Relaxed structures from a DFT study of atomic I adsorbed on Si-terminated hexagonal MoSi2(10-11)

They can include metastable forms and reference structures, such as a clean host or a free molecule. Learned potentials proposed many of the starting structures, and made any amorphous part.

A slab (IMo18Si42), relaxed in rev-vdW-DF2 with the first 27 atoms held:
61
Lattice="10.3614 0 0 -1.1248 10.3002 0 0 0 22.5" pbc="T T F"
Si 4.466 0.665 6
Si 9.451 2.389 6.018
Si 7.545 4.098 6
Si 2.169 5.822 6.018
Si 0.262 7.532 6
Si 5.248 9.255 6.018
Si 1.502 1.751 6.596
Si 4.58 5.184 6.596
Si 7.659 8.617 6.596
Si 7.383 1.099 7.139
Mo 5.476 2.832 7.148
Si 0.1 4.532 7.139
Mo 8.555 6.265 7.148
Si 3.179 7.965 7.139
Mo 1.273 9.699 7.148
Mo 9.818 0.487 7.717
Mo 2.536 3.92 7.717
Mo 5.614 7.354 7.717
Si 3.408 1.566 8.296
Mo 8.417 3.292 8.287
Si 6.487 4.999 8.296
Mo 1.134 6.726 8.287
Si -0.796 8.433 8.296
Mo 4.213 10.159 8.287
Si 0.491 2.657 8.839
Si 3.57 6.09 8.839
Si 6.649 9.524 8.839
Si 1.389 0.369 9.364
Si 6.376 2.107 9.416
Si 4.475 3.804 9.368
Si 9.426 5.541 9.434
Si 7.547 7.24 9.389
Si 2.158 8.967 9.419
Si 1.462 4.907 10.036
Si 8.768 1.479 10.08
Si 4.563 8.336 10.075
Mo 2.344 2.56 10.483
Mo 5.445 5.974 10.534
Mo 8.504 9.427 10.468
Si 4.266 0.818 10.558
Si 0.062 7.705 10.59
Si 7.347 4.286 10.651
Mo 2.49 7.061 11.134
Mo 6.696 0.193 11.168
Mo 9.79 3.608 11.158
Mo 5.224 3.006 11.602
Mo 1.054 9.929 11.6
Mo 8.404 6.531 11.651
Si 0.315 1.275 11.826
Si 3.271 4.69 11.794
Si 6.447 8.135 11.826
Si 7.657 2.373 12.214
Si 0.441 5.81 12.201
Si 3.435 9.293 12.236
Si 8.734 -0.001 12.821
Si 3.205 1.705 12.817
Si 4.456 6.981 12.822
Si 9.409 8.687 12.819
Si 1.466 3.432 12.866
Si 5.518 4.93 13.046
I 7.675 5.668 14.325

A slab (IMo18Si42), relaxed in rev-vdW-DF2 with the first 27 atoms held:
61
Lattice="10.3614 0 0 -1.1248 10.3002 0 0 0 22.5" pbc="T T F"
Si 4.466 0.665 6
Si 9.451 2.389 6.018
Si 7.545 4.098 6
Si 2.169 5.822 6.018
Si 0.262 7.532 6
Si 5.248 9.255 6.018
Si 1.502 1.751 6.596
Si 4.58 5.184 6.596
Si 7.659 8.617 6.596
Si 7.383 1.099 7.139
Mo 5.476 2.832 7.148
Si 0.1 4.532 7.139
Mo 8.555 6.265 7.148
Si 3.179 7.965 7.139
Mo 1.273 9.699 7.148
Mo 9.818 0.487 7.717
Mo 2.536 3.92 7.717
Mo 5.614 7.354 7.717
Si 3.408 1.566 8.296
Mo 8.417 3.292 8.287
Si 6.487 4.999 8.296
Mo 1.134 6.726 8.287
Si -0.796 8.433 8.296
Mo 4.213 10.159 8.287
Si 0.491 2.657 8.839
Si 3.57 6.09 8.839
Si 6.649 9.524 8.839
Si 1.388 0.373 9.374
Si 6.36 2.088 9.423
Si 4.468 3.806 9.381
Si 9.453 5.542 9.425
Si 7.544 7.237 9.378
Si 2.161 8.978 9.422
Si 8.773 1.476 10.081
Si 1.487 4.904 10.069
Si 4.564 8.344 10.075
Mo 2.341 2.551 10.475
Si 7.382 4.24 10.511
Mo 8.504 9.426 10.477
Si 4.278 0.836 10.582
Mo 5.416 5.968 10.554
Si 0.063 7.708 10.58
Mo 2.47 7.069 11.143
Mo 6.708 0.194 11.182
Mo 9.795 3.619 11.176
Mo 5.268 3.036 11.617
Mo 8.354 6.474 11.612
Mo 1.059 9.92 11.609
Si 0.318 1.275 11.832
Si 3.361 4.689 11.812
Si 6.514 8.153 11.846
Si 7.683 2.39 12.231
Si 0.393 5.837 12.219
Si 3.433 9.298 12.263
Si 6.558 4.98 12.744
Si 4.47 7.078 12.705
Si 8.784 0.009 12.843
Si 3.221 1.737 12.82
Si 1.508 3.451 12.841
Si 9.393 8.6 12.83
I 4.791 6.18 15.057

A slab (IMo18Si42), relaxed in rev-vdW-DF2 with the first 27 atoms held:
61
Lattice="10.3614 0 0 -1.1248 10.3002 0 0 0 22.5" pbc="T T F"
Si 4.466 0.665 6
Si 9.451 2.389 6.018
Si 7.545 4.098 6
Si 2.169 5.822 6.018
Si 0.262 7.532 6
Si 5.248 9.255 6.018
Si 1.502 1.751 6.596
Si 4.58 5.184 6.596
Si 7.659 8.617 6.596
Si 7.383 1.099 7.139
Mo 5.476 2.832 7.148
Si 0.1 4.532 7.139
Mo 8.555 6.265 7.148
Si 3.179 7.965 7.139
Mo 1.273 9.699 7.148
Mo 9.818 0.487 7.717
Mo 2.536 3.92 7.717
Mo 5.614 7.354 7.717
Si 3.408 1.566 8.296
Mo 8.417 3.292 8.287
Si 6.487 4.999 8.296
Mo 1.134 6.726 8.287
Si -0.796 8.433 8.296
Mo 4.213 10.159 8.287
Si 0.491 2.657 8.839
Si 3.57 6.09 8.839
Si 6.649 9.524 8.839
Si 1.386 0.375 9.38
Si 6.36 2.09 9.421
Si 4.473 3.802 9.364
Si 9.441 5.539 9.418
Si 7.552 7.241 9.364
Si 2.158 8.978 9.426
Si 4.585 8.331 10.035
Si 8.774 1.482 10.085
Si 1.477 4.902 10.069
Mo 2.355 2.551 10.529
Mo 5.423 5.985 10.482
Mo 8.497 9.422 10.473
Si 7.365 4.27 10.572
Si 0.083 7.708 10.568
Si 4.247 0.846 10.685
Mo 6.713 0.197 11.165
Mo 9.773 3.64 11.169
Mo 2.511 7.052 11.166
Mo 5.296 3.087 11.602
Mo 8.342 6.489 11.597
Mo 1.012 9.837 11.62
Si 0.312 1.274 11.837
Si 3.382 4.74 11.758
Si 6.462 8.141 11.837
Si 7.673 2.409 12.227
Si 0.381 5.894 12.24
Si 3.518 9.191 12.168
Si 8.797 0.047 12.824
Si 1.351 3.552 12.815
Si 6.352 5.195 12.819
Si 9.296 8.568 12.803
Si 4.594 6.875 12.862
Si 3.378 2.488 13.082
I 2.002 10.236 14.309
